Relaxed structures from a DFT study of the aqueous equilibrium [Ce(NO3)(H2O)7]²⁺ ⇌ [Ce(NO3)(OH)(H2O)6]⁺ + H⁺; ligand, in any protonation state: nitrate

They can include metastable forms and fragments. Learned potentials proposed many of the starting structures.

A dissolved species (1 Ce, 11 H, 1 N and 9 O atoms, charge +1, doublet), relaxed in B3LYP-D4 in a continuum of water:
22
pbc="F F F"
Ce 0.373 -0.376 -0.195
O -1.749 2.317 1.326
N -2.527 1.351 1.113
O -2.075 0.296 0.593
O -3.724 1.431 1.409
O -0.743 -0.342 -2.52
O 1.367 -2.06 1.532
O 0.056 2.107 -0.875
O 2.384 -0.181 -0.984
O 0.679 0.977 2.008
O -0.371 -2.78 -0.81
H -0.516 2.467 -0.166
H -0.5 -1.033 -3.157
H -0.678 0.495 -3.006
H 0.772 -2.307 2.26
H 2.173 -1.738 1.967
H 0.859 2.65 -0.864
H 3.227 0.073 -1.376
H -0.053 1.627 1.961
H 1.491 1.504 2.067
H -0.674 -2.975 -1.71
H 0.23 -3.504 -0.573

A dissolved species (1 Ce, 13 H, 1 N and 10 O atoms, charge +1, doublet), relaxed in B3LYP-D4 in a continuum of water:
25
pbc="F F F"
Ce -0.344 0.153 -0.019
O 1.522 1.811 0.833
N 2.774 1.856 0.678
O 3.338 2.953 0.566
O 3.435 0.793 0.651
O -2.965 -0.175 0.017
O -0.756 -1.925 -1.488
O -1.128 -1.675 1.774
O 1.494 0.319 -1.867
O -1.137 1.534 2.056
O 1.687 -1.323 0.745
O -1.169 1.696 -1.419
H 2.43 -0.674 0.725
H -3.319 -1.071 0.132
H -3.392 0.167 -0.784
H -1.688 -2.179 -1.581
H -0.415 -1.867 -2.395
H -1.864 -2.266 1.554
H -0.377 -2.263 1.954
H 2.267 -0.252 -1.738
H 1.203 0.157 -2.779
H -2.102 1.576 2.15
H -0.842 2.459 2.061
H 1.946 -2.041 0.148
H -0.597 2.24 -1.978

A dissolved species (1 Ce, 11 H, 1 N and 9 O atoms, charge +1, doublet), relaxed in B3LYP-D4 in a continuum of water:
22
pbc="F F F"
Ce 0.083 0.187 -0.199
O 0.979 -2.15 0.616
N 1.119 -3.288 0.087
O 0.454 -3.587 -0.933
O 1.907 -4.101 0.586
O 1.646 0.503 -1.673
O 1.464 0.405 1.999
O -1.248 -1.547 -1.545
O -1.806 0.498 1.594
O -1.773 1.412 -1.534
O 0.273 2.724 0.336
H -0.743 -2.381 -1.383
H 2.323 0.784 -2.299
H 2.117 -0.296 2.156
H 1.945 1.24 2.118
H -2.152 -1.717 -1.237
H -1.53 0.689 2.505
H -2.509 1.139 1.401
H -2.002 1.032 -2.397
H -1.619 2.356 -1.699
H 1.165 3.106 0.309
H -0.094 2.993 1.193

A dissolved species (1 Ce, 13 H, 1 N and 10 O atoms, charge +1, doublet), relaxed in B3LYP-D4 in a continuum of water:
25
pbc="F F F"
Ce -0.248 0.065 -0.227
O 0.425 -1.96 1.481
N 1.67 -1.786 1.593
O 2.351 -2.527 2.309
O 2.189 -0.836 0.954
O 0.414 1.33 2.041
O 1.768 1.553 -0.944
O -1.212 0.415 -2.217
O 1.168 -1.575 -1.723
O -1.093 2.558 -0.083
O -1.729 -2.118 -0.546
O -2.336 0.088 1.328
H 2.617 1.083 -0.959
H 1.167 -1.349 -2.666
H -1.998 -2.255 -1.468
H -3.011 -0.545 1.037
H -0.957 3.095 -0.879
H -0.124 1.043 2.795
H -1.52 1.275 -2.537
H 1.684 1.949 -1.826
H -0.592 3.005 0.618
H 1.325 1.095 2.28
H -1.268 -2.933 -0.293
H 2.104 -1.609 -1.469
H -2.794 0.94 1.401

A dissolved species with 12 outer waters (1 Ce, 37 H, 1 N and 22 O atoms, charge +1, doublet), relaxed in B3LYP-D4 in a continuum of water:
61
pbc="F F F"
Ce -0.446 -0.054 0.356
O -0.253 -2.066 2.267
N 1 -2.22 2.288
O 1.541 -2.93 3.136
O 1.673 -1.621 1.409
O 0.658 0.867 2.528
O 1.859 0.816 -0.539
O -1.699 0.712 -1.493
O 0.415 -1.809 -1.315
O -0.372 2.652 0.279
O -2.315 -1.888 0.076
O -2.416 0.816 1.803
H 2.372 0.127 -1.032
H 0.023 -1.781 -2.224
H -2.682 -1.857 -0.839
H -3.13 0.147 1.951
H 0.09 2.901 -0.555
H 0.101 1.46 3.08
H -2.227 1.495 -1.283
H 1.7 1.558 -1.17
H 0.184 2.987 0.999
H 1.521 1.312 2.385
H -2.042 -2.82 0.254
H 1.384 -1.745 -1.455
H -2.833 1.592 1.353
O 5.33 -1.734 -0.304
H 6.088 -1.2 -0.588
H 5.044 -1.343 0.564
O -3.045 3.195 0.621
H -3.511 3.216 -0.229
H -2.087 3.164 0.391
O 3.107 -1.261 -1.766
H 3.347 -1.162 -2.699
H 3.953 -1.461 -1.281
O -0.377 1.202 -3.681
H -0.974 1.614 -4.323
H -0.939 1.038 -2.848
O -1.449 -4.327 0.981
H -2.15 -4.855 1.394
H -1.063 -3.806 1.71
O -3.048 -1.282 -2.471
H -2.625 -0.422 -2.14
H -3.951 -1.065 -2.745
O 3.146 1.727 1.657
H 3.495 2.626 1.572
H 2.766 1.49 0.772
O 4.294 -0.784 2.03
H 4.078 0.171 1.954
H 3.42 -1.21 1.909
O -0.66 -1.622 -3.846
H -0.468 -0.666 -3.961
H -1.594 -1.626 -3.54
O -4.118 -1.288 2.032
H -5.015 -1.167 1.687
H -3.584 -1.621 1.269
O -1.318 2.145 3.955
H -1.461 3.092 3.807
H -1.855 1.694 3.261
O 1.019 2.888 -2.089
H 0.562 2.395 -2.818
H 1.538 3.594 -2.5

A dissolved species with 12 outer waters (1 Ce, 37 H, 1 N and 22 O atoms, charge +1, doublet), relaxed in B3LYP-D4 in a continuum of water:
61
pbc="F F F"
Ce -0.367 -0.302 -0.319
O 0.35 -2.189 1.575
N 1.598 -2.028 1.741
O 2.227 -2.744 2.522
O 2.149 -1.114 1.089
O 0.103 0.903 1.978
O 1.471 1.419 -0.975
O -1.074 0.066 -2.561
O 1.425 -1.663 -1.646
O -1.502 2.044 -0.437
O -1.551 -2.536 -0.949
O -2.456 -0.461 1.134
H 2.297 0.98 -1.292
H 1.181 -1.657 -2.599
H -1.353 -2.974 -1.817
H -3.202 -0.8 0.589
H -1.151 2.549 -1.192
H -0.013 0.336 2.778
H -2.031 0.039 -2.704
H 1.1 1.931 -1.733
H -1.424 2.625 0.355
H 1.008 1.29 1.996
H -1.47 -3.25 -0.27
H 2.295 -1.216 -1.594
H -2.809 0.307 1.647
O -0.128 2.485 -2.89
H -0.001 2.774 -3.804
H -0.528 1.558 -2.92
O -1.14 -4.439 0.996
H -0.538 -3.812 1.446
H -1.876 -4.569 1.614
O -0.994 -3.755 -3.319
H -0.561 -3.002 -3.79
H -1.795 -3.951 -3.829
O -1.243 3.235 2.025
H -0.754 2.381 2.138
H -0.537 3.913 2.127
O 4.421 0.419 1.186
H 3.778 -0.288 1.406
H 5.24 0.195 1.653
O -3.447 1.637 2.616
H -4.298 1.951 2.275
H -2.826 2.384 2.482
O -4.144 -1.694 -0.678
H -3.26 -2.057 -0.929
H -4.393 -1.108 -1.409
O 0.243 -1.498 -4.121
H -0.324 -0.824 -3.607
H 0.53 -1.076 -4.944
O 3.731 -0.024 -1.471
H 4.182 0.135 -0.61
H 4.382 0.169 -2.162
O -0.441 -0.824 4.037
H -1.359 -0.689 4.317
H -0.475 -1.589 3.434
O 2.372 2.358 1.443
H 2.066 2.174 0.523
H 3.212 1.859 1.514
O 1.124 4.693 2.291
H 1.304 5.393 1.646
H 1.674 3.93 1.998
